Relaxed structures: P-62m Pt2Ge(10-10) on Pm-3n Nb3Te(111)

2 cells of Pt2Ge(10-10) on 1 of Nb3Te(111), with [0001] along [10-1]; the film is strained by +4.7% and −4.1% in the plane and +0.3% along its normal. The learned potential PET-MAD placed the film on the substrate, for up to three pairs of terminations. DFT then relaxed up to 6 Å on each side of the interface, with the rest of the substrate held and the rest of the film rigid, and the same atoms of each slab alone.

The interface (12 Ge, 24 Nb, 24 Pt and 8 Te atoms), relaxed in r2SCAN+rVV10:
68
Lattice="7.4296 0 0 -3.7148 6.4342 0 0 0 36" pbc="T T F"
Te -0.001 4.287 6.571
Nb 1.694 0.08 7.483
Nb 6.518 1.431 7.485
Nb 2.938 4.935 7.482
Te 3.716 2.148 7.955
Nb 0.879 2.606 8.868
Nb -1.897 4.378 8.866
Nb 1.025 5.892 8.863
Te 0.001 0.001 9.764
Nb 2.788 0.557 10.327
Nb 5.558 2.137 10.328
Nb 2.803 3.744 10.329
Te 0.001 4.291 11.114
Nb 5.556 0.005 11.886
Nb 0.94 1.623 11.886
Nb 4.649 4.81 11.887
Te 3.715 2.145 12.634
Nb -0.913 2.698 13.401
Nb 1.841 4.289 13.399
Nb -0.923 5.877 13.412
Te 0.012 0.003 14.152
Nb 4.701 0.526 14.883
Nb 1.825 2.121 14.91
Nb 4.624 3.803 14.887
Te -0.007 4.307 15.75
Nb -0.864 1.695 16.386
Nb 2.724 4.887 16.421
Nb -1.863 6.357 16.494
Te 3.766 2.133 16.95
Nb 1.16 2.607 18.013
Nb 0.821 5.977 18.021
Nb -2.119 4.212 18.092
Pt 7.295 0.11 18.428
Pt 2.321 0.316 19.35
Pt 2.766 4.251 19.363
Ge -1.069 2.02 19.564
Pt -0.026 4.264 20.006
Ge 3.89 2.158 20.087
Pt 0.033 0.351 21.345
Pt 1.81 2.533 21.439
Ge -1.898 5.046 21.505
Ge 1.859 5.18 21.537
Pt 3.668 0.332 21.79
Pt 5.594 2.497 21.991
Pt 3.651 4.221 23.033
Pt 0.101 4.114 23.128
Ge 0.251 1.704 23.47
Ge 3.648 1.887 23.631
Pt -1.855 6.171 23.917
Pt 1.901 6.307 23.916
Pt -1.823 3.196 25.191
Pt 1.891 3.196 25.191
Ge 0.033 5.116 25.328
Ge 3.748 5.116 25.328
Pt 0.037 1.018 25.844
Pt 3.752 1.018 25.844
Pt 0.038 3.77 27.276
Pt 3.753 3.77 27.276
Ge 1.897 1.919 27.413
Ge 5.612 1.919 27.413
Pt -1.817 5.912 27.847
Pt 1.898 5.912 27.847
Pt 0.04 1.305 29.024
Pt 3.755 1.305 29.024
Pt -1.818 3.495 29.375
Pt 1.896 3.495 29.375
Ge 0.04 5.245 29.462
Ge 3.755 5.245 29.462

The strained slab of P-62m Pt2Ge(10-10) alone (12 Ge and 24 Pt atoms), relaxed in r2SCAN+rVV10:
36
Lattice="7.4296 0 0 -3.7148 6.4342 0 0 0 23.04" pbc="T T F"
Pt 1.985 0.132 6.631
Pt 5.7 0.132 6.631
Ge 0.123 1.828 6.574
Ge 3.838 1.828 6.574
Pt 0.151 4.309 6.99
Pt 3.866 4.309 6.992
Pt 1.981 2.492 8.283
Pt 5.696 2.493 8.283
Ge -1.703 4.987 8.546
Ge 2.011 4.986 8.546
Pt 0.155 0.362 8.816
Pt 3.87 0.363 8.816
Pt 0.159 3.973 10.071
Pt 3.874 3.973 10.071
Ge -0.708 1.776 10.557
Ge 3.008 1.777 10.557
Pt -1.803 6.054 10.918
Pt 1.912 6.053 10.917
Pt -1.815 3.198 12.192
Pt 1.9 3.198 12.192
Ge 0.042 5.119 12.328
Ge 3.756 5.119 12.328
Pt 0.046 1.02 12.845
Pt 3.761 1.02 12.845
Pt 0.046 3.772 14.276
Pt 3.761 3.772 14.276
Ge 1.905 1.921 14.414
Ge 5.62 1.921 14.414
Pt -1.809 5.914 14.848
Pt 1.906 5.914 14.848
Pt 0.049 1.308 16.025
Pt 3.764 1.308 16.025
Pt -1.81 3.497 16.376
Pt 1.905 3.497 16.376
Ge 0.048 5.247 16.463
Ge 3.763 5.247 16.463

The interface (12 Ge, 24 Nb, 24 Pt and 8 Te atoms), relaxed in r2SCAN+rVV10:
68
Lattice="7.4296 0 0 -3.7148 6.4342 0 0 0 35.84" pbc="T T F"
Nb 2.998 4.949 6.65
Nb 1.65 0.123 6.654
Nb 6.496 1.373 6.659
Te 3.713 2.149 7.08
Nb 0.85 2.609 8.022
Nb -1.884 4.398 8.021
Nb 1.038 5.87 8.016
Te 0.002 0.001 8.944
Nb 2.796 0.55 9.469
Nb 5.56 2.145 9.47
Nb 2.793 3.742 9.472
Te 0 4.292 10.271
Nb 5.551 0.007 11.042
Nb 0.946 1.627 11.041
Nb 4.649 4.804 11.042
Te 3.715 2.145 11.784
Nb -0.923 2.682 12.542
Nb 1.848 4.29 12.539
Nb -0.924 5.891 12.546
Te -0.004 0.009 13.325
Nb 4.64 3.783 14.044
Nb 4.651 0.541 14.057
Nb 1.837 2.114 14.059
Te -0.026 4.272 14.802
Nb 2.675 4.836 15.514
Nb -0.89 1.623 15.637
Nb -1.892 6.391 15.658
Te 3.728 2.214 16.233
Nb 1.096 2.682 17.072
Nb -1.73 4.132 17.131
Nb 0.707 5.956 17.078
Te 3.552 6.117 17.774
Pt 5.912 1.828 18.505
Pt 2.232 0.297 18.663
Pt 0.123 4.04 19.242
Ge 2.458 2.935 19.387
Pt 4.582 4.198 19.623
Ge 4.558 0.012 19.714
Pt 4.003 1.85 21.213
Ge -1.224 3.03 21.235
Pt 2.112 4.934 21.243
Ge -3.21 6.228 21.285
Pt 1.114 2.218 21.393
Pt -0.805 5.593 21.485
Pt 6.14 0.913 22.815
Pt 4.292 4.141 22.846
Ge 2.655 2.423 23.318
Ge 0.783 5.66 23.334
Pt 1.461 0.286 23.693
Pt -0.408 3.486 23.668
Pt 4.514 2.036 24.948
Pt 2.657 5.253 24.948
Ge -0.323 1.387 25.084
Ge -2.18 4.604 25.084
Pt 1.697 2.558 25.601
Pt -0.16 5.775 25.601
Pt 5.938 0.718 27.032
Pt 4.081 3.935 27.032
Ge 3.405 1.402 27.17
Ge 1.548 4.619 27.17
Pt 1.291 0.182 27.604
Pt -0.566 3.399 27.604
Pt 1.945 2.704 28.781
Pt 0.088 5.921 28.781
Pt 4.771 2.189 29.132
Pt 2.913 5.407 29.132
Ge -0.215 1.457 29.219
Ge -2.072 4.674 29.219
